Relaxed structures from a DFT study of TiCl4 adsorbed on fluorinated rutile GeO2(110), with 5.6 terminal F and 5.6 bridging F per nm²

They can include metastable forms and reference structures, such as a clean host or a free molecule. Learned potentials proposed many of the starting structures, and made any amorphous part.

A slab (Cl4F24Ge48O84Ti), relaxed in r2SCAN+rVV10 with the first 78 atoms held:
161
Lattice="10.6193 0 0 3.3333 10.0826 0 0 0 34" pbc="T T F"
F 0.001 0 5
F 2.326 1.68 5
F 4.652 3.361 5
F 6.977 5.042 5
F 9.302 6.722 5
F 11.627 8.402 5
F 6.473 0.841 5.663
F 8.798 2.521 5.663
F 11.123 4.201 5.662
F 2.83 5.882 5.662
F 5.155 7.562 5.662
F 7.481 9.243 5.663
Ge 0 0.001 6.717
Ge 2.326 1.681 6.717
Ge 4.651 3.361 6.717
Ge 6.977 5.042 6.717
Ge 9.302 6.722 6.717
Ge 11.627 8.403 6.717
O 8.725 0.173 6.83
O 4.22 1.508 6.831
O 11.05 1.853 6.83
O 6.546 3.189 6.831
O 2.756 3.534 6.83
O 8.871 4.869 6.831
O 5.082 5.214 6.83
O 11.197 6.55 6.83
O 7.407 6.895 6.83
O 2.903 8.23 6.83
O 9.733 8.575 6.83
O 5.228 9.91 6.83
Ge 5.31 0.001 6.934
Ge 7.635 1.681 6.933
Ge 9.961 3.361 6.933
Ge 1.667 5.042 6.933
Ge 3.992 6.722 6.933
Ge 6.318 8.403 6.933
O 6.473 0.841 8.081
O 8.798 2.521 8.082
O 11.123 4.201 8.081
O 2.829 5.882 8.081
O 5.155 7.562 8.081
O 7.48 9.243 8.081
O 0.001 0 8.687
O 2.326 1.681 8.687
O 4.651 3.361 8.687
O 6.977 5.042 8.687
O 9.302 6.722 8.687
O 11.628 8.402 8.687
Ge 1.163 0.841 9.883
Ge 3.489 2.521 9.883
Ge 5.814 4.201 9.883
Ge 8.139 5.882 9.883
Ge 10.465 7.562 9.883
Ge 12.79 9.243 9.883
O 8.341 0.704 9.957
Ge 6.473 0.841 10.008
O 4.604 0.977 9.957
O 10.666 2.385 9.957
Ge 8.798 2.521 10.009
O 6.93 2.657 9.957
O 2.373 4.065 9.957
Ge 11.123 4.201 10.009
O 9.255 4.338 9.958
O 4.698 5.745 9.957
Ge 2.83 5.882 10.008
O 11.581 6.018 9.957
O 7.023 7.426 9.957
Ge 5.155 7.562 10.008
O 3.287 7.699 9.958
O 9.349 9.106 9.957
Ge 7.481 9.243 10.008
O 5.612 9.379 9.957
O 0 0.001 11.112
O 2.326 1.681 11.112
O 4.651 3.361 11.112
O 6.976 5.042 11.112
O 9.302 6.722 11.112
O 11.627 8.403 11.112
O 6.472 0.841 11.884
O 8.797 2.521 11.885
O 11.123 4.202 11.885
O 2.829 5.883 11.884
O 5.155 7.563 11.884
O 7.48 9.243 11.884
Ge 0 0.001 12.988
O 8.751 0.137 13.038
O 4.194 1.545 13.04
Ge 2.326 1.681 12.988
O 11.076 1.817 13.038
O 6.519 3.225 13.04
Ge 4.651 3.362 12.989
O 2.782 3.498 13.037
O 8.845 4.906 13.04
Ge 6.976 5.042 12.988
O 5.107 5.178 13.037
O 11.17 6.586 13.04
Ge 9.302 6.723 12.988
O 7.434 6.859 13.038
O 2.876 8.266 13.04
Ge 11.627 8.403 12.988
O 9.759 8.539 13.038
O 5.201 9.947 13.04
Ge 5.31 0.001 13.112
Ge 7.635 1.681 13.113
Ge 9.96 3.361 13.113
Ge 1.667 5.042 13.111
Ge 3.993 6.722 13.111
Ge 6.318 8.403 13.112
O 6.473 0.84 14.308
O 8.798 2.52 14.308
O 11.124 4.201 14.308
O 2.831 5.88 14.307
O 5.155 7.561 14.307
O 7.481 9.242 14.308
O 10.617 0.002 14.913
O 2.324 1.685 14.912
O 4.649 3.365 14.915
O 6.973 5.044 14.912
O 9.302 6.725 14.913
O 11.626 8.405 14.915
Ge 1.162 0.842 16.058
Ge 3.487 2.522 16.063
Ge 5.813 4.202 16.063
Ge 8.139 5.883 16.058
Ge 10.464 7.564 16.062
Ge 12.789 9.244 16.062
O 8.366 0.669 16.168
O 4.577 1.014 16.164
O 10.692 2.35 16.168
O 6.903 2.695 16.164
O 2.397 4.029 16.17
O 9.228 4.375 16.157
O 4.724 5.712 16.17
O 11.556 6.057 16.164
O 7.048 7.391 16.167
O 3.258 7.734 16.164
O 9.374 9.072 16.168
O 5.585 9.417 16.158
Ge 6.471 0.842 16.279
Ge 8.797 2.523 16.278
Ge 11.121 4.204 16.275
Ge 2.83 5.882 16.271
Ge 5.154 7.565 16.275
Ge 7.479 9.244 16.277
F 0 -0.001 17.331
F 2.322 1.674 17.328
F 4.651 3.361 17.332
F 6.984 5.043 17.328
F 9.303 6.722 17.331
F 11.627 8.403 17.334
F 6.47 0.844 17.996
F 8.796 2.527 17.994
F 11.108 4.218 17.992
F 2.833 5.877 17.993
F 5.144 7.582 17.992
F 7.476 9.247 17.994
Cl 2.624 3.136 20.127
Cl 5.509 5.207 20.122
Cl 2.317 6.61 21.014
Ti 3.583 4.846 21.071
Cl 3.944 4.348 23.152

A slab (Cl4F24Ge48O84Ti), relaxed in r2SCAN+rVV10 with the first 78 atoms held:
161
Lattice="10.6193 0 0 3.3333 10.0826 0 0 0 34" pbc="T T F"
F 0.001 0 5
F 2.326 1.68 5
F 4.652 3.361 5
F 6.977 5.042 5
F 9.302 6.722 5
F 11.627 8.402 5
F 6.473 0.841 5.663
F 8.798 2.521 5.663
F 11.123 4.201 5.662
F 2.83 5.882 5.662
F 5.155 7.562 5.662
F 7.481 9.243 5.663
Ge 0 0.001 6.717
Ge 2.326 1.681 6.717
Ge 4.651 3.361 6.717
Ge 6.977 5.042 6.717
Ge 9.302 6.722 6.717
Ge 11.627 8.403 6.717
O 8.725 0.173 6.83
O 4.22 1.508 6.831
O 11.05 1.853 6.83
O 6.546 3.189 6.831
O 2.756 3.534 6.83
O 8.871 4.869 6.831
O 5.082 5.214 6.83
O 11.197 6.55 6.83
O 7.407 6.895 6.83
O 2.903 8.23 6.83
O 9.733 8.575 6.83
O 5.228 9.91 6.83
Ge 5.31 0.001 6.934
Ge 7.635 1.681 6.933
Ge 9.961 3.361 6.933
Ge 1.667 5.042 6.933
Ge 3.992 6.722 6.933
Ge 6.318 8.403 6.933
O 6.473 0.841 8.081
O 8.798 2.521 8.082
O 11.123 4.201 8.081
O 2.829 5.882 8.081
O 5.155 7.562 8.081
O 7.48 9.243 8.081
O 0.001 0 8.687
O 2.326 1.681 8.687
O 4.651 3.361 8.687
O 6.977 5.042 8.687
O 9.302 6.722 8.687
O 11.628 8.402 8.687
Ge 1.163 0.841 9.883
Ge 3.489 2.521 9.883
Ge 5.814 4.201 9.883
Ge 8.139 5.882 9.883
Ge 10.465 7.562 9.883
Ge 12.79 9.243 9.883
O 8.341 0.704 9.957
Ge 6.473 0.841 10.008
O 4.604 0.977 9.957
O 10.666 2.385 9.957
Ge 8.798 2.521 10.009
O 6.93 2.657 9.957
O 2.373 4.065 9.957
Ge 11.123 4.201 10.009
O 9.255 4.338 9.958
O 4.698 5.745 9.957
Ge 2.83 5.882 10.008
O 11.581 6.018 9.957
O 7.023 7.426 9.957
Ge 5.155 7.562 10.008
O 3.287 7.699 9.958
O 9.349 9.106 9.957
Ge 7.481 9.243 10.008
O 5.612 9.379 9.957
O 0 0.001 11.112
O 2.326 1.681 11.112
O 4.651 3.361 11.112
O 6.976 5.042 11.112
O 9.302 6.722 11.112
O 11.627 8.403 11.112
O 6.473 0.84 11.884
O 8.799 2.521 11.885
O 11.124 4.202 11.885
O 2.83 5.882 11.885
O 5.155 7.562 11.885
O 7.48 9.242 11.884
Ge 0 0 12.989
O 8.751 0.137 13.039
O 4.195 1.544 13.039
Ge 2.326 1.681 12.988
O 11.077 1.817 13.04
O 6.52 3.224 13.038
Ge 4.651 3.361 12.989
O 2.783 3.497 13.04
O 8.845 4.905 13.039
Ge 6.976 5.041 12.989
O 5.108 5.178 13.039
O 11.17 6.586 13.039
Ge 9.302 6.722 12.988
O 7.434 6.858 13.04
O 2.876 8.267 13.039
Ge 11.628 8.403 12.989
O 9.759 8.539 13.039
O 5.202 9.947 13.039
Ge 5.309 0 13.11
Ge 7.636 1.681 13.11
Ge 9.962 3.362 13.112
Ge 1.668 5.042 13.113
Ge 3.992 6.722 13.113
Ge 6.317 8.402 13.112
O 6.473 0.841 14.306
O 8.797 2.52 14.307
O 11.124 4.202 14.307
O 2.83 5.882 14.309
O 5.154 7.562 14.308
O 7.481 9.243 14.307
O 10.617 0.001 14.915
O 2.327 1.68 14.913
O 4.653 3.361 14.915
O 6.976 5.039 14.915
O 9.302 6.724 14.913
O 11.628 8.404 14.915
Ge 1.163 0.84 16.06
Ge 3.488 2.522 16.062
Ge 5.814 4.201 16.066
Ge 8.139 5.882 16.061
Ge 10.465 7.562 16.062
Ge 12.79 9.242 16.066
O 8.365 0.668 16.169
O 4.579 1.013 16.164
O 10.694 2.349 16.16
O 6.903 2.691 16.17
O 2.399 4.029 16.165
O 9.23 4.375 16.16
O 4.724 5.709 16.167
O 11.555 6.054 16.165
O 7.049 7.389 16.163
O 3.26 7.735 16.167
O 9.375 9.071 16.164
O 5.585 9.415 16.163
Ge 6.472 0.84 16.268
Ge 8.8 2.522 16.27
Ge 11.124 4.202 16.277
Ge 2.83 5.882 16.279
Ge 5.155 7.562 16.279
Ge 7.48 9.242 16.273
F 0.002 0.002 17.332
F 2.326 1.68 17.331
F 4.649 3.36 17.333
F 6.979 5.043 17.332
F 9.302 6.723 17.331
F 11.625 8.4 17.333
F 6.462 0.833 17.992
F 8.81 2.53 17.985
F 11.123 4.201 17.994
F 2.829 5.881 17.996
F 5.157 7.563 17.995
F 7.478 9.241 17.989
Cl 8.728 0.203 20.18
Cl 6.572 3.178 20.183
Cl 8.558 10.014 20.872
Ti 6.976 1.202 21.021
Cl 7.381 1.492 23.131
